Relaxed structures: amorphous SiO2/HfO2 with an oxide layer of 50% Bi and 50% Ti

Each slab has the added oxide between SiO2 below and HfO2 above. Learned potentials melted, quenched and relaxed it. DFT then relaxed only its middle, for up to 12 steps.

A slab (Bi4Hf24O110Si24Ti4), relaxed in r2SCAN:
166
Lattice="10.5 0 0 0 10.5 0 0 0 29" pbc="T T F"
O 3.696 0.195 5.141
O 1.957 2.213 5.178
O 0.95 10.071 5.227
O 6.264 9.827 5.341
O 7.103 7.134 5.514
O 8.821 9.131 5.524
Si 2.177 0.62 5.601
O 6.562 4.452 5.609
O 9.173 5.46 5.604
O 1.336 4.87 5.695
O 0.394 7.495 5.856
Si 5.102 0.3 5.997
Si 2.313 3.588 6.045
O 3.919 3.954 5.953
Si 7.304 8.705 5.969
Si 10.387 9.056 6.012
O 5.554 1.892 6.117
Si 7.601 5.665 6.051
Si 0.138 5.901 6.205
Si 5.445 3.518 6.411
O 2.238 0.575 7.209
O 4.855 10.169 7.481
O 2.057 3.175 7.592
O 6.982 8.707 7.582
O 10.259 9.547 7.554
O 7.612 5.646 7.673
O 0.058 5.784 7.82
O 5.776 3.847 8.001
Si 1.889 1.726 8.277
Si 5.565 8.991 8.347
O 4.657 7.613 8.386
O 0.335 1.472 8.673
Si 6.919 4.729 8.805
O 8.033 3.458 8.922
O 2.138 6.723 8.943
Si 10.296 10.442 8.883
O 8.707 0.522 9.02
Si 0.827 5.78 9.285
O 2.872 1.498 9.52
Si 8.016 1.949 9.506
Si 3.653 6.907 9.489
O 6.432 1.548 9.673
O 1.524 4.409 9.873
O 5.754 9.494 9.874
O 4.298 5.469 9.993
O 6.76 5.524 10.176
O 0.367 9.685 10.155
O 10.374 6.187 10.605
Si 5.915 0.394 10.679
O 3.474 7.77 10.879
O 8.692 2.182 10.967
Si 3.054 1.449 11.119
Si 5.479 5.23 11.151
O 4.519 0.818 11.4
Si 1.916 4.23 11.455
O 2.855 2.945 11.694
Si 0.617 10.078 11.715
O 7.11 0.209 11.789
O 1.868 0.586 11.808
O 5.768 3.868 11.946
Si 8.425 1.123 12.131
O 2.676 5.518 12.077
O 0.485 4.175 12.223
Si 10.112 5.574 12.165
Si 3.575 6.856 12.23
O 5.162 6.406 12.265
O 9.739 0.19 12.356
O 0.875 8.758 12.53
O 8.603 5.254 12.659
O 0.217 6.524 13.387
O 8.251 1.991 13.469
O 3.096 7.584 13.579
Bi 7.104 3.866 13.714
Bi 7.609 8.028 13.684
Ti 1.408 8.008 14.101
O 6.693 9.701 14.441
O 6.686 6.415 14.815
O 1.563 9.636 15.004
O 1.534 4.544 15.112
Bi 9.732 1.302 15.251
O 8.87 8.172 15.331
O 4.081 0.571 15.417
O 6.56 2.3 15.546
O 4.314 5.375 15.484
Bi 10.092 5.443 15.504
Hf 6.054 0.433 15.815
O 8.988 3.249 15.828
Si 5.431 6.523 15.816
O 1.283 7.038 15.87
O 4.662 7.93 15.939
Ti 2.492 0.292 16.085
O 1.255 1.727 16.097
Ti 2.608 5.45 16.153
O 8.157 0.463 16.609
Hf 8.487 8.827 17.182
O 0.318 4.791 17.438
O 5.962 6.428 17.42
O 10.304 9.71 17.418
Hf 7.782 2.603 17.45
O 6.382 9.246 17.5
O 2.809 9.418 17.519
O 2.981 4.108 17.588
O 5.946 1.326 17.794
O 3.007 1.581 17.83
O 6.079 3.775 17.805
O 2.865 6.76 17.784
O 9.711 7.207 17.82
O 9.848 1.986 17.949
Hf 1.185 2.873 17.987
Hf 1.098 8.091 17.973
Hf 4.603 8.091 17.965
Ti 4.564 2.825 18.349
O 8.285 4.312 18.638
Hf 9.904 0.345 19.201
Hf 6.409 5.366 19.169
Hf 9.809 5.569 19.165
O 8.299 9.537 19.19
Hf 6.485 0.047 19.274
Hf 2.872 0.164 19.306
Hf 2.808 5.374 19.326
O 4.621 9.551 19.407
O 1.146 9.509 19.486
O 7.971 1.534 19.599
O 1.164 4.206 19.599
O 4.531 4.21 19.612
O 1.111 6.814 19.637
O 4.696 6.795 19.645
O 1.183 1.547 19.661
O 8.008 6.573 19.732
O 4.56 1.598 19.788
O 2.846 0.382 21.357
O 6.351 0.382 21.357
O 9.849 0.381 21.358
O 2.854 5.633 21.357
O 6.356 5.632 21.354
O 9.851 5.631 21.356
O 6.352 8.16 21.549
O 2.855 2.909 21.557
O 6.357 2.91 21.554
O 9.854 2.91 21.555
O 2.854 8.161 21.552
O 9.854 8.159 21.552
Hf 1.103 1.798 21.843
Hf 4.606 1.799 21.842
Hf 8.104 1.797 21.843
Hf 1.104 7.048 21.839
Hf 4.603 7.048 21.837
Hf 8.103 7.048 21.836
Hf 2.855 4.383 22.944
Hf 6.357 4.387 22.942
Hf 9.854 4.383 22.943
Hf 2.852 9.635 22.942
Hf 6.352 9.632 22.941
Hf 9.852 9.634 22.942
O 1.101 0.429 23.316
O 4.6 0.43 23.314
O 8.102 0.43 23.318
O 1.105 5.679 23.312
O 4.606 5.68 23.311
O 8.104 5.683 23.314
O 1.103 3.237 23.371
O 4.607 3.24 23.368
O 8.105 3.24 23.368
O 1.103 8.488 23.364
O 4.603 8.488 23.365
O 8.101 8.489 23.361

A slab (Bi4Hf24O110Si24Ti4), relaxed in r2SCAN:
166
Lattice="10.5 0 0 0 10.5 0 0 0 30" pbc="T T F"
O 8.274 3.358 5.497
O 6.327 1.685 5.578
O 5.627 4.313 5.812
O 10.084 5.055 5.906
O 4.597 10.316 5.938
O 1.891 0.118 6.037
Si 6.782 3.162 6.069
O 0.167 2.249 6.211
O 9.786 10.264 6.338
Si 9.652 3.538 6.353
O 1.067 7.062 6.359
O 9.02 7.674 6.378
O 7.184 9.766 6.44
Si 5.993 0.391 6.506
O 3.271 8.268 6.578
Si 0.534 0.724 6.74
O 3.303 5.57 6.653
Si 10.114 6.482 6.716
Si 3.222 9.884 6.658
Si 8.67 9.215 6.869
Si 4.653 4.762 7.078
Si 2.508 6.942 7.07
O 6.888 3.154 7.697
O 4.352 3.371 7.914
O 9.363 3.619 7.936
O 5.704 0.952 8.03
O 5.41 5.811 8.044
O 3.261 10.345 8.21
O 9.987 6.098 8.308
O 0.81 0.624 8.37
Si 5.638 2.513 8.503
O 8.748 9.251 8.49
O 2.224 7.022 8.663
Si 9.175 4.836 8.975
O 6.569 7.898 8.988
O 7.698 5.417 9.239
Si 6.348 6.304 9.244
Si 2.168 0.381 9.26
Si 7.737 8.787 9.627
O 2.692 1.858 9.841
O 2.226 4.593 9.898
O 5.77 2.528 10.118
Si 2.16 6.23 10.092
O 9.653 4.41 10.431
O 6.944 9.948 10.418
O 1.891 9.909 10.512
Si 2.298 3.17 10.747
O 5.818 6.132 10.734
O 8.568 7.973 10.749
O 3.387 6.902 10.916
O 0.864 6.561 11.017
O 0.912 2.715 11.463
Si 6.367 2.172 11.611
O 7.983 2.204 11.588
Ti 9.615 3.132 11.682
Si 4.783 6.899 11.7
Si 6.364 9.705 11.924
O 10.119 9.803 11.904
O 3.346 3.565 11.95
O 5.298 8.438 12.033
Si 1.26 9.77 11.997
O 5.83 0.718 12.236
Si 9.017 8.628 12.165
O 5.831 3.345 12.63
Si 0.788 6.977 12.6
O 1.66 8.363 12.706
O 7.666 9.262 12.841
O 4.665 5.815 12.91
O 1.761 0.422 13.005
Si 4.469 4.177 12.973
O 9.747 7.437 12.987
O 9.679 3.873 13.255
O 1.33 5.882 13.616
Bi 1.288 3.917 14.362
O 3.968 3.951 14.496
Ti 1.244 0.538 14.775
O 10.024 0.774 15.076
Bi 8.138 3.909 15.231
O 2.259 1.616 15.819
O 6.051 5.425 15.759
O 10.192 3.911 15.907
O 1.557 9.742 16.068
O 2.02 4.898 16.183
O 8.564 5.878 16.229
Hf 4.065 4.947 16.294
O 6.942 8.011 16.36
O 4.383 10.334 16.418
Si 7.032 6.396 16.592
Bi 9.57 9.823 16.704
O 3.925 6.9 16.843
O 7.652 0.24 16.993
Ti 2.782 0.27 17.034
O 7.663 3.051 17.062
Hf 0.18 5.416 17.223
Hf 6.065 9.624 17.19
O 1.095 7.163 17.356
O 4.336 3.812 17.88
Ti 2.722 7.457 18.036
O 9.852 0.918 18.2
O 6.75 6.178 18.2
O 2.557 1.562 18.51
O 2.758 9.315 18.526
O 5.795 0.796 18.644
Hf 7.773 1.846 18.554
O 1.026 4.288 18.749
O 9.475 6.022 18.79
O 9.268 8.814 18.829
O 6.254 8.709 18.95
Hf 0.616 2.22 19.183
Hf 4.441 2.287 19.23
O 3.09 6.332 19.424
Hf 7.978 7.365 19.35
O 9.2 3.025 19.534
O 6.389 3.077 19.715
Bi 5.814 5.057 20.15
O 7.835 0.533 20.319
O 0.799 0.678 20.439
Hf 9.666 4.83 20.433
Hf 2.203 4.904 20.484
Hf 2.549 9.862 20.521
Hf 9.616 9.933 20.465
Hf 5.927 10.016 20.476
O 4.179 0.721 20.606
O 7.827 5.74 20.704
O 3.935 3.549 20.758
O 0.802 8.745 20.948
O 0.827 3.293 20.963
O 0.683 5.94 21.009
O 7.803 8.54 20.997
O 4.246 8.711 20.961
O 2.484 4.521 22.587
O 5.985 4.525 22.589
O 9.476 4.526 22.589
O 2.484 9.77 22.582
O 5.985 9.774 22.584
O 9.475 9.774 22.584
O 2.487 1.995 22.778
O 5.989 1.997 22.784
O 9.486 1.998 22.782
O 2.486 7.244 22.78
O 5.987 7.247 22.784
O 9.485 7.247 22.782
Hf 0.737 3.11 23.07
Hf 4.237 3.11 23.069
Hf 7.736 3.115 23.073
Hf 0.737 8.358 23.066
Hf 4.238 8.359 23.067
Hf 7.736 8.364 23.07
Hf 2.487 0.523 24.165
Hf 5.987 0.524 24.169
Hf 9.485 0.525 24.168
Hf 2.487 5.773 24.17
Hf 5.987 5.775 24.174
Hf 9.485 5.776 24.173
O 0.735 4.48 24.541
O 4.237 4.479 24.543
O 0.734 9.729 24.535
O 4.236 9.729 24.538
O 7.735 9.73 24.546
O 0.738 1.67 24.595
O 4.236 1.67 24.596
O 7.738 1.672 24.596
O 7.734 4.481 24.551
O 0.737 6.922 24.596
O 4.236 6.922 24.597
O 7.738 6.923 24.598

A slab (Bi4Hf24O110Si24Ti4), relaxed in r2SCAN:
166
Lattice="10.5 0 0 0 10.5 0 0 0 30" pbc="T T F"
O 10.432 10.447 5.34
O 2.629 0.649 5.441
O 0.204 5.222 5.438
O 7.85 9.579 5.464
O 0.784 2.546 5.619
O 2.8 4.302 5.558
O 8.093 5.905 5.629
O 5.471 4.987 5.67
O 6.049 7.687 5.823
O 9.876 7.841 5.792
O 5.212 10.276 5.837
Si 1.084 0.961 5.922
Si 1.238 4.073 6.019
Si 9.383 9.387 6.033
Si 6.55 6.152 6.136
Si 9.622 6.257 6.139
O 4.524 2.376 6.154
Si 6.425 9.243 6.221
Si 4.026 0.804 6.31
Si 4.257 4.004 6.253
O 1.032 0.646 7.51
O 1.184 4.244 7.631
O 9.28 9.691 7.639
O 6.723 6.075 7.731
O 3.598 0.367 7.843
O 4.113 4.438 7.811
O 9.85 6.064 7.758
O 6.734 9.429 7.823
Si 2.177 0.593 8.632
Si 8.024 10.09 8.587
O 7.815 1.216 8.677
Si 0.467 5.274 8.651
O 5.628 2.714 8.957
Si 6.345 6.502 9.242
Si 4.687 4.018 9.281
O 5.259 7.673 9.41
O 1.746 9.69 9.366
O 1.673 6.084 9.451
O 2.282 1.76 9.71
Si 6.677 1.752 9.733
O 10.122 4.582 9.882
O 5.772 5.121 9.878
O 7.664 6.84 10.119
O 8.156 9.531 10.056
Bi 4.588 9.384 10.435
O 5.927 0.54 10.487
O 3.681 3.974 10.501
O 10.402 1.591 10.669
O 7.653 2.536 10.802
Si 1.299 9.347 10.892
Si 2.048 6.305 11.038
Si 1.487 1.639 11.142
O 1.996 7.934 11.155
O 10.291 9.139 11.332
Si 9.047 2.027 11.486
Si 10.095 4.777 11.513
Si 8.768 9.595 11.539
O 1.9 0.124 11.7
Si 7.821 6.814 11.732
O 1.063 5.373 11.898
O 9.151 5.967 12.046
O 3.433 6.309 12.011
O 8.652 0.582 12.206
O 1.831 2.734 12.21
O 9.545 3.404 12.22
O 8.027 8.363 12.297
Bi 4.979 4.672 12.401
O 4.798 8.561 12.391
O 6.599 6.153 12.53
Si 3.765 7.566 13.17
O 2.549 8.347 13.832
Hf 1.866 2.677 14.226
O 1.032 0.931 14.318
O 4.57 6.667 14.275
O 3.766 1.943 14.393
O 5.609 3.93 14.495
O 0.298 4.071 14.695
O 2.848 4.582 14.722
Bi 6.528 7.883 14.726
Hf 1.8 9.807 15.023
Si 4.978 2.585 15.247
O 8.618 7.201 15.331
O 6.151 1.494 15.538
O 0.096 9.055 15.542
Bi 8.772 5.019 15.581
O 5.361 9.443 15.698
Ti 1.466 4.769 15.989
Hf 4.597 5.232 16.083
O 0.109 6.13 16.228
O 6.406 6.31 16.185
Si 6.161 0.137 16.411
O 1.762 2.94 16.426
O 4.544 3.298 16.631
Ti 9.893 7.814 16.555
O 2.49 10.131 16.762
O 7.677 10.099 16.774
O 2.819 5.864 16.865
O 8.445 4.872 17.727
O 5.777 0.374 18.009
O 8.558 7.969 18.047
O 5.328 5.341 18.108
O 0.659 4.54 18.21
O 0.611 7.972 18.16
O 0.545 0.937 18.438
Hf 1.802 2.675 18.391
Hf 7.125 6.296 18.413
O 6.133 8.128 18.442
O 3.096 8.002 18.473
Ti 7.337 9.582 18.547
Hf 2.16 9.844 18.702
Hf 2.151 6.183 18.779
O 3.14 1.29 18.883
O 2.98 4.154 19.108
O 8.9 2.569 19.567
O 8.838 9.966 19.613
Hf 9.745 4.483 19.651
Hf 4.895 0.959 19.803
Hf 4.61 7.969 19.81
Hf 9.89 8.005 19.752
Ti 9.93 1.157 19.871
Hf 4.756 4.567 19.901
O 8.7 6.229 19.886
O 5.55 2.772 19.969
O 3.678 9.753 20.109
O 0.695 6.29 20.221
O 3.528 6.304 20.214
O 0.797 2.717 20.268
O 6.167 6.199 20.329
O 0.798 9.571 20.309
O 6.276 9.913 20.282
O 10.07 4.503 21.836
O 4.875 8.019 21.83
O 10.06 0.931 21.906
O 10.041 7.948 21.932
O 4.836 4.63 21.953
O 2.105 7.995 22.013
O 4.917 1.03 22.07
O 2.182 4.533 22.072
O 2.122 0.877 22.159
Hf 1.282 2.741 22.3
Hf 1.075 6.196 22.319
Hf 6.109 9.69 22.306
O 7.377 4.234 22.362
Hf 0.993 9.692 22.383
Hf 6.318 6.06 22.489
O 7.353 8.086 22.533
O 7.428 0.602 22.958
Hf 6.229 2.539 23.448
Hf 3.592 7.968 23.427
Hf 8.956 4.419 23.546
Hf 3.711 4.669 23.581
Hf 9.014 7.761 23.584
Hf 3.644 0.782 23.68
Hf 9.189 1.082 23.679
O 2.868 2.746 23.75
O 10.453 2.745 23.826
O 10.262 6.171 23.888
O 2.449 6.286 23.917
O 4.941 6.498 23.864
O 4.887 9.505 23.876
O 7.822 6.111 24.007
O 2.337 9.629 23.989
O 9.86 9.656 24.032
O 8.039 2.691 24.388
O 5.4 4.024 24.368
O 5.17 1.472 24.688

A slab (Bi4Hf24O110Si24Ti4), relaxed in r2SCAN:
166
Lattice="10.5 0 0 0 10.5 0 0 0 29" pbc="T T F"
O 8.019 7.15 5.091
O 6.321 9.27 5.197
O 5.318 6.712 5.343
O 8.17 0.663 5.547
O 4.869 4.063 5.484
O 5.598 1.404 5.719
O 0.346 6.641 5.739
Si 6.573 7.713 5.669
O 3.066 2.214 5.897
Si 6.651 0.181 5.984
O 2.818 5.676 5.99
O 0.367 1.914 6.135
Si 4.449 5.534 6.084
Si 9.285 6.987 6.13
Si 4.62 2.615 6.216
O 8.524 3.012 6.316
Si 9.27 1.555 6.412
O 1.88 10.378 6.462
Si 1.857 1.486 6.694
Si 1.638 6.504 6.74
O 9.398 8.479 6.782
O 8.886 5.684 7.012
O 2.342 7.92 7.06
O 6.735 7.722 7.289
Si 8.494 4.187 7.428
O 6.513 10.289 7.582
O 9.37 0.597 7.735
O 4.791 5.529 7.679
Si 1.972 9.331 7.695
O 4.869 2.918 7.818
Si 9.541 9.507 8.038
O 7.057 4.287 8.129
O 1.124 5.967 8.207
O 2.27 1.735 8.282
Si 6.81 8.898 8.399
O 9.59 3.572 8.456
Si 5.484 4.293 8.473
O 0.569 9.319 8.531
O 3.149 9.835 8.687
O 8.32 9.025 9.025
Si 2.775 0.78 9.624
O 5.706 8.711 9.569
Si 1.399 6.158 9.794
Si 9.898 3.883 10.035
O 5.324 4.249 10.067
O 4.413 0.581 10.243
O 2.878 5.68 10.152
O 0.173 5.262 10.354
O 1.25 7.668 10.374
O 0.199 2.613 10.618
O 1.735 10.405 10.636
Si 4.878 9.576 10.692
O 2.693 2.114 10.808
O 8.581 3.974 10.973
Bi 4.709 6.225 10.962
O 3.58 8.654 11.187
Si 1.912 8.9 11.204
O 7.123 1.799 11.393
Bi 5.068 2.546 11.634
Si 1.396 2.55 11.697
O 5.842 9.715 11.969
Si 7.972 2.968 12.078
O 1.721 4.022 12.316
O 4.274 4.768 12.346
O 1.254 8.807 12.675
O 6.796 3.838 12.852
O 0.853 1.687 12.998
O 5.516 7.125 13.172
O 8.309 8.26 13.163
Si 2.999 4.351 13.257
Ti 6.529 8.631 13.302
O 8.92 2.582 13.373
Hf 10.2 8.061 13.73
O 3.545 2.943 13.847
Si 10.336 2.263 14.175
O 2.738 5.609 14.262
O 0.197 6.369 14.373
Ti 6.997 3.787 14.708
O 5.91 9.286 14.849
O 0.43 3.555 14.883
O 5.42 4.496 15.128
Bi 4.543 6.679 15.137
Bi 2.393 10.413 15.063
O 6.481 2.169 15.349
O 8.306 4.894 15.32
O 10.259 9.168 15.322
O 10.121 1.161 15.351
O 3.175 8.479 15.382
O 4.154 1.028 15.482
Ti 4.3 2.957 15.717
Hf 1.1 5.195 15.773
Hf 6.039 0.334 16.123
O 2.877 3.988 16.205
Si 9.56 10.354 16.217
O 7.961 10.421 16.261
Si 8.501 5.867 16.617
O 7.466 7.111 16.62
O 10.068 6.168 16.927
O 2.252 6.546 16.98
O 2.207 10.087 17.12
Ti 2.844 8.271 17.364
O 4.708 2.896 17.497
O 4.893 5.671 17.583
O 9.969 10.134 17.759
O 5.266 0.304 17.937
O 7.89 5.049 17.886
O 1.158 4.496 17.953
O 4.512 8.15 18.09
Hf 3.327 4.612 18.19
Hf 6.41 6.624 18.366
O 1.371 1.793 18.608
Hf 0.719 6.507 18.839
O 1.748 8.338 18.832
Hf 1.298 10.465 19.045
O 6.815 8.436 19.244
Hf 4.893 1.987 19.338
O 9.662 7.803 19.314
O 6.541 2.936 19.539
Hf 8.673 9.373 19.485
O 9.608 2.78 19.562
O 3.276 3.192 19.619
Hf 5.068 9.491 19.566
Hf 0.942 3.408 19.686
Hf 8.128 4.037 19.652
O 2.509 5.756 19.703
O 3.342 0.225 19.901
O 10.132 5.289 20.015
O 6.716 5.677 20.045
O 10.088 0.133 20.123
O 6.39 0.376 20.089
O 1.306 4.265 21.667
O 4.802 4.267 21.67
O 8.311 4.269 21.669
O 1.302 9.516 21.662
O 4.811 9.517 21.663
O 8.306 9.519 21.662
O 1.31 1.544 21.85
O 4.805 1.545 21.856
O 8.307 1.544 21.856
O 1.307 6.791 21.86
O 4.806 6.793 21.858
O 8.305 6.793 21.858
Hf 3.056 0.427 22.141
Hf 6.556 0.428 22.144
Hf 10.058 0.425 22.143
Hf 6.555 5.677 22.149
Hf 3.056 5.674 22.152
Hf 10.056 5.675 22.152
Hf 1.309 3.009 23.248
Hf 8.309 3.01 23.249
Hf 1.306 8.26 23.247
Hf 4.807 8.262 23.247
Hf 8.306 8.264 23.247
Hf 4.806 3.01 23.251
O 3.052 4.301 23.626
O 6.557 4.303 23.62
O 10.061 4.303 23.627
O 3.054 9.551 23.609
O 6.558 9.556 23.619
O 10.056 9.555 23.617
O 3.056 1.857 23.676
O 6.556 1.863 23.672
O 10.06 1.86 23.669
O 3.059 7.111 23.678
O 6.555 7.114 23.676
O 10.055 7.113 23.675

A slab (Bi4Hf24O110Si24Ti4), relaxed in r2SCAN:
166
Lattice="10.5 0 0 0 10.5 0 0 0 30" pbc="T T F"
O 5.676 0.878 5.463
O 5.989 3.707 5.596
O 4.788 8.552 5.679
O 7.83 5.786 5.871
O 5.156 6.067 6.226
Si 5.959 2.256 6.346
O -0.001 6.681 6.318
Si 5.198 10.013 6.282
Si 6.423 5.077 6.372
O 2.629 6.923 6.358
Si 4.192 7.309 6.585
O 2.158 2.069 6.74
O 1.403 4.589 6.735
Si 8.938 6.659 6.726
O 8.448 8.192 6.719
O 8.978 0.225 6.954
O 7.445 2.252 6.969
O 3.774 10.405 6.952
Si 1.363 6.176 7.058
O 10.113 2.678 7.261
O 6.44 9.789 7.304
O 4.737 2.256 7.446
Si 1.163 3.161 7.422
Si 3.377 1.341 7.536
Si 8.029 9.513 7.512
Si 8.837 1.728 7.566
O 6.666 4.734 7.966
O 8.926 6.031 8.236
O 4.245 7.67 8.183
O 1.363 6.406 8.686
O 6.693 7.176 8.807
Si 7.486 5.762 8.92
O 2.813 1.052 9.033
O 1.645 3.34 8.977
O 8.263 9.516 9.122
O 8.643 1.626 9.174
Si 5.213 7.354 9.424
O 4.16 6.117 9.925
Si 2.391 2.308 9.987
Si 2.409 6.513 9.974
Si 8.552 0.246 10.126
O 7.77 5.243 10.375
O 2.46 8.041 10.565
O 5.023 8.498 10.578
O 3.694 2.973 10.655
O 9.807 10.152 11.019
O 2.013 5.447 11.099
O 7.353 0.385 11.209
O 1.444 1.752 11.177
Si 3.618 8.87 11.378
O 3.27 10.437 11.502
Bi 3.827 4.641 11.857
O 7.135 3.455 12.035
Si 7.732 4.986 11.957
Si 2.149 0.819 12.313
O 6.669 6.087 12.524
Si 10.065 9.783 12.591
O 9.103 5.071 12.779
Si 7.273 10.498 12.79
O 3.695 8.456 12.942
O 1.028 10.332 12.959
O 6.552 9.086 13.08
O 10.065 8.237 13.176
Si 6.593 2.82 13.412
O 8.811 10.492 13.379
O 6.461 1.22 13.484
O 2.771 1.676 13.517
O 5.246 3.573 13.791
O 2.716 4.344 13.905
O 0.231 2.742 13.962
O 1.817 7.192 14.216
Bi 6.653 7.332 14.177
O 4.551 6.566 14.294
Si 3.343 7.713 14.332
O 7.759 3.245 14.527
Hf 9.717 4.319 14.529
Si 0.297 7.681 14.562
Ti 1.832 2.66 14.823
Ti 4.119 4.502 15.02
O 10.005 6.375 15.17
O 3.491 8.541 15.739
O 0.33 8.873 15.66
O 1.544 1.111 15.885
O 0.817 4.216 15.921
O 3.495 3.128 16.07
Si 7.414 3.443 16.181
O 5.994 4.175 16.29
O 7.692 9.66 16.251
O 8.708 4.389 16.409
O 4.784 0.491 16.484
O 3.845 5.603 16.541
Bi 9.73 10.414 16.6
Hf 2.923 10.46 16.733
O 7.403 1.932 16.762
Ti 6.512 0.305 16.97
Ti 0.103 5.486 17.11
O 1.477 6.635 17.373
Hf 3.869 7.289 17.705
Hf 4.473 3.986 17.792
O 5.5 8.324 18.033
O 2.641 9.107 18.25
O 2.51 1.118 18.392
O 10.491 4.171 18.497
O 10.17 9.365 18.463
O 9.737 6.544 18.602
O 4.943 5.708 18.726
O 6.594 0.1 18.783
O 2.731 3.891 18.814
O 9.844 1.482 18.931
O 6.057 3.368 18.955
Hf 0.959 7.788 19.038
Hf 1.123 2.498 19.123
O 2.949 7.023 19.485
Hf 6.336 8.727 19.811
O 7.023 6.906 20.062
Hf 2.959 0.039 20.192
Hf 6.27 5.121 20.23
Hf 9.844 5.198 20.151
Hf 9.963 10.472 20.222
O 4.387 1.385 20.321
Bi 6.417 1.671 20.286
Hf 2.693 5.254 20.338
O 1.245 1.202 20.618
O 0.876 6.437 20.555
O 8.079 4.229 20.705
O 1.086 9.198 20.661
O 4.581 9.179 20.713
O 8.14 9.509 20.687
O 1.005 3.935 20.755
O 4.487 4.388 20.893
O 2.799 0.065 22.41
O 6.298 0.069 22.411
O 9.791 0.07 22.411
O 2.8 5.315 22.409
O 6.297 5.318 22.409
O 9.791 5.319 22.41
O 2.803 2.789 22.601
O 6.303 2.792 22.607
O 9.803 2.793 22.607
O 2.804 8.04 22.602
O 6.304 8.042 22.607
O 9.802 8.044 22.607
Hf 1.053 3.906 22.893
Hf 4.553 3.907 22.894
Hf 8.052 3.909 22.896
Hf 1.054 9.156 22.894
Hf 4.554 9.156 22.895
Hf 8.052 9.159 22.898
Hf 2.803 1.32 23.994
Hf 6.303 1.321 23.996
Hf 9.802 1.323 23.996
Hf 2.804 6.569 23.992
Hf 6.303 6.569 23.995
Hf 9.802 6.572 23.995
O 1.05 0.027 24.363
O 4.554 0.026 24.366
O 8.048 0.03 24.371
O 1.056 2.468 24.42
O 4.551 2.468 24.421
O 8.054 2.471 24.422
O 1.05 5.277 24.361
O 4.553 5.276 24.365
O 8.048 5.279 24.368
O 1.056 7.717 24.419
O 4.553 7.718 24.421
O 8.054 7.721 24.423
